Relaxed structures: Ba5Mg

In Ba5Mg, every Mg atom was replaced by Cd or Hg. Each began in the structure of Ba5Mg, and the atoms and the lattice relaxed within its symmetry.

Ba5Mg (C2/m), relaxed in SOGGA (VASP):
{"group": "C2/m", "cell": {"a": 14.68, "b": 4.346, "c": 10.384, "beta": 112.09}, "sites": [["Ba", "2a", 0, 0, 0], ["Ba", "4i", 0.1379, 0.5, 0.3622], ["Ba", "4i", 0.1648, 0.5, 0.7892], ["Mg", "2c", 0, 0, 0.5]]}

Ba5Mg (C2/m), relaxed in r2SCAN+D3(BJ) (our DFT code):
{"group": "C2/m", "cell": {"a": 15.183, "b": 4.447, "c": 10.838, "beta": 113.18}, "sites": [["Ba", "2a", 0, 0, 0], ["Ba", "4i", 0.1332, 0.5, 0.3657], ["Ba", "4i", 0.165, 0.5, 0.7839], ["Mg", "2c", 0, 0, 0.5]]}

Ba5Cd (C2/m), relaxed in PBEsol (our DFT code):
{"group": "C2/m", "cell": {"a": 14.721, "b": 4.262, "c": 10.429, "beta": 112.92}, "sites": [["Ba", "2a", 0, 0, 0], ["Ba", "4i", 0.1312, 0.5, 0.3688], ["Ba", "4i", 0.163, 0.5, 0.7787], ["Cd", "2c", 0, 0, 0.5]]}

Ba5Cd (C2/m), relaxed in SOGGA (VASP):
{"group": "C2/m", "cell": {"a": 14.682, "b": 4.249, "c": 10.409, "beta": 112.98}, "sites": [["Ba", "2a", 0, 0, 0], ["Ba", "4i", 0.1313, 0.5, 0.369], ["Ba", "4i", 0.1631, 0.5, 0.7787], ["Cd", "2c", 0, 0, 0.5]]}

Ba5Cd (C2/m), relaxed in HSE06 (our DFT code):
{"group": "C2/m", "cell": {"a": 15.387, "b": 4.447, "c": 10.98, "beta": 113.55}, "sites": [["Ba", "2a", 0, 0, 0], ["Ba", "4i", 0.1272, 0.5, 0.373], ["Ba", "4i", 0.1645, 0.5, 0.7754], ["Cd", "2c", 0, 0, 0.5]]}

Ba5Hg (C2/m), relaxed in PBEsol (our DFT code):
{"group": "C2/m", "cell": {"a": 14.71, "b": 4.219, "c": 10.43, "beta": 113.22}, "sites": [["Ba", "2a", 0, 0, 0], ["Ba", "4i", 0.1283, 0.5, 0.3719], ["Ba", "4i", 0.1626, 0.5, 0.7752], ["Hg", "2c", 0, 0, 0.5]]}

Ba5Hg (C2/m), relaxed in SOGGA (VASP):
{"group": "C2/m", "cell": {"a": 14.661, "b": 4.203, "c": 10.406, "beta": 113.27}, "sites": [["Ba", "2a", 0, 0, 0], ["Ba", "4i", 0.1283, 0.5, 0.3721], ["Ba", "4i", 0.1626, 0.5, 0.7749], ["Hg", "2c", 0, 0, 0.5]]}

Ba5Hg (C2/m), relaxed in r2SCAN+D3(BJ) (our DFT code):
{"group": "C2/m", "cell": {"a": 15.129, "b": 4.283, "c": 10.843, "beta": 114.5}, "sites": [["Ba", "2a", 0, 0, 0], ["Ba", "4i", 0.1243, 0.5, 0.3761], ["Ba", "4i", 0.1644, 0.5, 0.7725], ["Hg", "2c", 0, 0, 0.5]]}

Ba5Hg (C2/m), relaxed in HSE06 (our DFT code):
{"group": "C2/m", "cell": {"a": 15.338, "b": 4.382, "c": 10.975, "beta": 113.83}, "sites": [["Ba", "2a", 0, 0, 0], ["Ba", "4i", 0.1242, 0.5, 0.3761], ["Ba", "4i", 0.1642, 0.5, 0.772], ["Hg", "2c", 0, 0, 0.5]]}
